Relaxed structures from a DFT study of these cases:
- Ru (P63/mmc)
- pseudomorphic Ru on Rh(111)

They can include metastable forms and reference structures, such as a clean host or a free molecule. Learned potentials proposed many of the starting structures, and made any amorphous part.

Whole layers (Rh8Ru, net moment 0.4 μB), relaxed in r2SCAN+rVV10 with the first 2 atoms held:
9
Lattice="2.6787 0 0 1.3393 2.3198 0 0 0 37.3" pbc="T T F"
Rh 1.339 0.773 2
Rh 2.679 1.547 4.187
Rh 0 0 6.353
Rh 1.339 0.773 8.552
Rh 2.679 1.546 10.738
Rh 0 0 12.924
Rh 1.339 0.773 15.116
Rh 2.678 1.546 17.337
Ru 1.339 2.319 19.429

Whole layers (Rh8Ru, net moment 0.4 μB), relaxed in r2SCAN+rVV10 with the first 2 atoms held:
9
Lattice="2.6787 0 0 1.3393 2.3198 0 0 0 37.3" pbc="T T F"
Rh 1.339 0.773 2
Rh 2.679 1.547 4.187
Rh 0 0 6.352
Rh 1.339 0.773 8.55
Rh 2.679 1.547 10.74
Rh 2.678 0 12.923
Rh 1.339 0.773 15.109
Rh 2.678 1.547 17.326
Ru 1.339 0.774 19.423

Whole layers (Rh8Ru), relaxed in PBEsol with the first 2 atoms held:
9
Lattice="2.673 0 0 1.3365 2.3149 0 0 0 37.2213" pbc="T T F"
Rh 1.337 0.772 1.996
Rh 2.673 1.543 4.178
Rh 0 0 6.34
Rh 1.337 0.772 8.533
Rh 2.673 1.543 10.714
Rh 0 0 12.897
Rh 1.337 0.772 15.083
Rh 2.673 1.544 17.296
Ru 0 0 19.386

Whole layers (Rh8Ru), relaxed in rev-vdW-DF2 with the first 2 atoms held:
9
Lattice="2.6953 0 0 1.3476 2.3342 0 0 0 37.5313" pbc="T T F"
Rh 1.348 0.778 2.012
Rh 2.695 1.556 4.213
Rh 0 0 6.393
Rh 1.348 0.778 8.604
Rh 2.695 1.556 10.803
Rh 0 0 13.004
Rh 1.348 0.778 15.209
Rh 2.695 1.556 17.44
Ru 0.001 0.001 19.545

Whole layers (Rh8Ru), relaxed in RPBE with the first 2 atoms held:
9
Lattice="2.725 0 0 1.3625 2.36 0 0 0 37.946" pbc="T T F"
Rh 1.363 0.787 2.035
Rh 2.725 1.573 4.26
Rh 0 0 6.462
Rh 1.363 0.787 8.698
Rh 2.725 1.573 10.922
Rh 0 0 13.147
Rh 1.362 0.786 15.377
Rh 2.725 1.573 17.636
Ru 1.362 2.36 19.755

Whole layers (Rh8Ru2, net moment 0.3 μB), relaxed in r2SCAN+rVV10 with the first 2 atoms held:
10
Lattice="2.6787 0 0 1.3393 2.3198 0 0 0 37.3" pbc="T T F"
Rh 1.339 0.773 2
Rh 2.679 1.547 4.187
Rh 2.678 0.001 6.353
Rh 1.338 0.775 8.551
Rh 2.676 1.55 10.74
Rh 2.676 0.004 12.921
Rh 1.336 0.778 15.106
Rh 2.674 1.552 17.324
Ru 2.674 0.007 19.524
Ru 1.334 0.78 21.577

Whole layers (Rh8Ru2, net moment 0.4 μB), relaxed in r2SCAN+rVV10 with the first 2 atoms held:
10
Lattice="2.6787 0 0 1.3393 2.3198 0 0 0 37.3" pbc="T T F"
Rh 1.339 0.773 2
Rh 2.679 1.547 4.187
Rh 1.339 2.319 6.355
Rh 1.339 0.772 8.553
Rh 2.678 1.544 10.739
Rh 1.339 2.317 12.924
Rh 1.338 0.769 15.11
Rh 2.677 1.541 17.331
Ru 1.337 2.313 19.493
Ru 2.676 1.539 21.527

Whole layers (Rh8Ru2), relaxed in PBEsol with the first 2 atoms held:
10
Lattice="2.673 0 0 1.3365 2.3149 0 0 0 37.2213" pbc="T T F"
Rh 1.337 0.772 1.996
Rh 2.673 1.543 4.178
Rh 0 0 6.34
Rh 1.336 0.772 8.533
Rh 2.673 1.543 10.715
Rh 0 0 12.895
Rh 1.337 0.772 15.076
Rh 2.673 1.544 17.294
Ru 2.674 0.003 19.449
Ru 2.674 1.546 21.482

Whole layers (Rh8Ru2), relaxed in rev-vdW-DF2 with the first 2 atoms held:
10
Lattice="2.6953 0 0 1.3476 2.3342 0 0 0 37.5313" pbc="T T F"
Rh 1.348 0.778 2.012
Rh 2.695 1.556 4.213
Rh 0 0 6.393
Rh 1.347 0.778 8.604
Rh 2.695 1.556 10.804
Rh 0 0 13.002
Rh 1.348 0.779 15.201
Rh 2.695 1.557 17.436
Ru 2.696 0.002 19.608
Ru 2.696 1.558 21.653

Whole layers (Rh8Ru2), relaxed in RPBE with the first 2 atoms held:
10
Lattice="2.725 0 0 1.3625 2.36 0 0 0 37.946" pbc="T T F"
Rh 1.363 0.787 2.035
Rh 2.725 1.573 4.26
Rh 2.725 0.001 6.461
Rh 1.363 0.789 8.698
Rh 2.726 1.577 10.922
Rh 2.727 0.005 13.144
Rh 1.364 0.793 15.367
Rh 2.727 1.58 17.63
Ru 2.727 0.007 19.822
Ru 2.727 1.581 21.876

Whole layers (Rh8Ru3, net moment 0.3 μB), relaxed in r2SCAN+rVV10 with the first 2 atoms held:
11
Lattice="2.6787 0 0 1.3393 2.3198 0 0 0 37.3" pbc="T T F"
Rh 1.339 0.773 2
Rh 2.679 1.547 4.187
Rh 2.68 0.003 6.354
Rh 1.342 0.778 8.552
Rh 2.682 1.554 10.739
Rh 2.683 0.009 12.924
Rh 1.344 0.785 15.104
Rh 2.685 1.56 17.328
Ru 2.685 0.015 19.498
Ru 2.685 1.562 21.606
Ru 2.686 0.015 23.66

Whole layers (Rh8Ru3, net moment 0.3 μB), relaxed in r2SCAN+rVV10 with the first 2 atoms held:
11
Lattice="2.6787 0 0 1.3393 2.3198 0 0 0 37.3" pbc="T T F"
Rh 1.339 0.773 2
Rh 2.679 1.547 4.187
Rh 0 0 6.354
Rh 1.339 0.773 8.551
Rh 2.679 1.546 10.739
Rh 1.339 2.319 12.925
Rh 1.339 0.773 15.105
Rh 2.678 1.545 17.33
Ru 1.339 2.318 19.483
Ru 2.678 1.546 21.636
Ru 1.34 0.774 23.733

Whole layers (Rh8Ru3), relaxed in PBEsol with the first 2 atoms held:
11
Lattice="2.673 0 0 1.3365 2.3149 0 0 0 37.2213" pbc="T T F"
Rh 1.337 0.772 1.996
Rh 2.673 1.543 4.178
Rh 1.336 2.314 6.34
Rh 1.336 0.77 8.532
Rh 2.672 1.541 10.715
Rh 1.335 2.312 12.897
Rh 1.335 0.768 15.072
Rh 2.672 1.54 17.289
Ru 1.335 2.312 19.456
Ru 2.672 1.541 21.561
Ru 1.335 2.312 23.613

Whole layers (Rh8Ru3), relaxed in rev-vdW-DF2 with the first 2 atoms held:
11
Lattice="2.6953 0 0 1.3476 2.3342 0 0 0 37.5313" pbc="T T F"
Rh 1.348 0.778 2.012
Rh 2.695 1.556 4.213
Rh 1.347 2.333 6.392
Rh 1.347 0.776 8.603
Rh 2.694 1.553 10.804
Rh 1.346 2.331 13.004
Rh 1.346 0.774 15.197
Rh 2.694 1.552 17.433
Ru 1.346 2.331 19.615
Ru 2.694 1.553 21.733
Ru 1.346 2.331 23.799

Whole layers (Rh8Ru3), relaxed in RPBE with the first 2 atoms held:
11
Lattice="2.725 0 0 1.3625 2.36 0 0 0 37.946" pbc="T T F"
Rh 1.363 0.787 2.035
Rh 2.725 1.573 4.26
Rh 1.362 2.358 6.461
Rh 1.361 0.782 8.697
Rh 2.722 1.567 10.923
Rh 1.359 2.352 13.147
Rh 1.358 0.777 15.363
Rh 2.72 1.562 17.628
Ru 1.357 2.348 19.829
Ru 2.719 1.561 21.962
Ru 1.357 2.347 24.038

Whole layers (Rh8Ru, net moment 0.5 μB), relaxed in r2SCAN+rVV10 with the first 2 atoms held:
9
Lattice="2.6787 0 0 1.3393 2.3198 0 0 0 37.3" pbc="T T F"
Rh 1.339 0.773 2
Rh 2.679 1.547 4.187
Rh 0.003 0 6.353
Rh 1.346 0.773 8.55
Rh 2.689 1.546 10.735
Rh 1.353 2.319 12.921
Rh 1.356 0.772 15.153
Ru 2.698 1.545 17.294
Rh 1.359 2.318 19.41

Whole layers (Rh8Ru, net moment 0.2 μB), relaxed in r2SCAN+rVV10 with the first 2 atoms held:
9
Lattice="2.6787 0 0 1.3393 2.3198 0 0 0 37.3" pbc="T T F"
Rh 1.339 0.773 2
Rh 2.679 1.547 4.187
Rh 0 0 6.352
Rh 1.339 0.773 8.55
Rh 2.679 1.547 10.736
Rh 0 0 12.92
Rh 1.339 0.773 15.148
Ru 2.679 1.546 17.28
Rh 1.339 0.773 19.388

Whole layers (Rh8Ru), relaxed in PBEsol with the first 2 atoms held:
9
Lattice="2.673 0 0 1.3365 2.3149 0 0 0 37.2213" pbc="T T F"
Rh 1.337 0.772 1.996
Rh 2.673 1.543 4.178
Rh 2.67 0 6.341
Rh 1.331 0.772 8.533
Rh 2.665 1.544 10.714
Rh 2.663 0.001 12.896
Rh 1.325 0.773 15.12
Ru 2.66 1.544 17.259
Rh 2.66 0.001 19.368

Whole layers (Rh8Ru), relaxed in rev-vdW-DF2 with the first 2 atoms held:
9
Lattice="2.6953 0 0 1.3476 2.3342 0 0 0 37.5313" pbc="T T F"
Rh 1.348 0.778 2.012
Rh 2.695 1.556 4.213
Rh 0 0 6.393
Rh 1.348 0.778 8.603
Rh 2.696 1.556 10.802
Rh 0.001 0 13.002
Rh 1.349 0.778 15.246
Ru 2.696 1.556 17.398
Rh 0.001 0 19.525

Whole layers (Rh8Ru), relaxed in RPBE with the first 2 atoms held:
9
Lattice="2.725 0 0 1.3625 2.36 0 0 0 37.946" pbc="T T F"
Rh 1.363 0.787 2.035
Rh 2.725 1.573 4.26
Rh 2.725 0 6.462
Rh 1.362 0.787 8.697
Rh 2.724 1.573 10.92
Rh 2.724 0 13.144
Rh 1.361 0.787 15.416
Ru 2.724 1.573 17.585
Rh 2.724 0 19.73
